Relaxed crystal structures

Cs2RbCuO2 (P42/mnm), relaxed in r2SCAN+rVV10:
{"group": "P4_2/mnm", "cell": {"a": 6.355, "c": 7.669}, "sites": [["Cs", "4d", 0, 0.5, 0.25], ["Rb", "2a", 0, 0, 0], ["Cu", "2b", 0, 0, 0.5], ["O", "4f", 0.3013, 0.3013, 0]]}

Cs2O (P42/mnm), relaxed in r2SCAN+rVV10:
{"group": "P4_2/mnm", "cell": {"a": 6.794, "c": 4.377}, "sites": [["Cs", "4f", 0.3111, 0.3111, 0], ["O", "2a", 0, 0, 0]]}

CsRbO (Pnma), relaxed in r2SCAN+rVV10:
{"group": "Pbnm", "cell": {"a": 6.548, "b": 13.29, "c": 4.17}, "sites": [["Rb", "4c", 0.7475, 0.1983, 0.25], ["Cs", "4c", 0.223, 0.0542, 0.25], ["O", "4c", 0.0129, 0.8658, 0.25]]}

CsRbO (P4/nmm), relaxed in r2SCAN+rVV10:
{"group": "P4/nmm", "origin": 2, "cell": {"a": 4.74, "c": 6.964}, "sites": [["Cs", "2c", 0.25, 0.25, 0.3897], ["Rb", "2a", 0.75, 0.25, 0], ["O", "2c", 0.25, 0.25, 0.7712]]}

CsRbO (Pmmn), relaxed in r2SCAN+rVV10:
{"group": "Pmmn", "origin": 2, "cell": {"a": 5.419, "b": 4.348, "c": 7.334}, "sites": [["Cs", "2a", 0.25, 0.25, 0.4233], ["Rb", "2a", 0.25, 0.25, 0.9409], ["O", "2b", 0.25, 0.75, 0.2044]]}

CsRbO (Pnma), relaxed in r2SCAN+rVV10:
{"group": "Pnma", "cell": {"a": 10.489, "b": 4.401, "c": 7.228}, "sites": [["Cs", "4c", 0.1275, 0.25, 0.1214], ["Rb", "4c", 0.1119, 0.25, 0.6055], ["O", "4c", 0.334, 0.25, 0.8679]]}
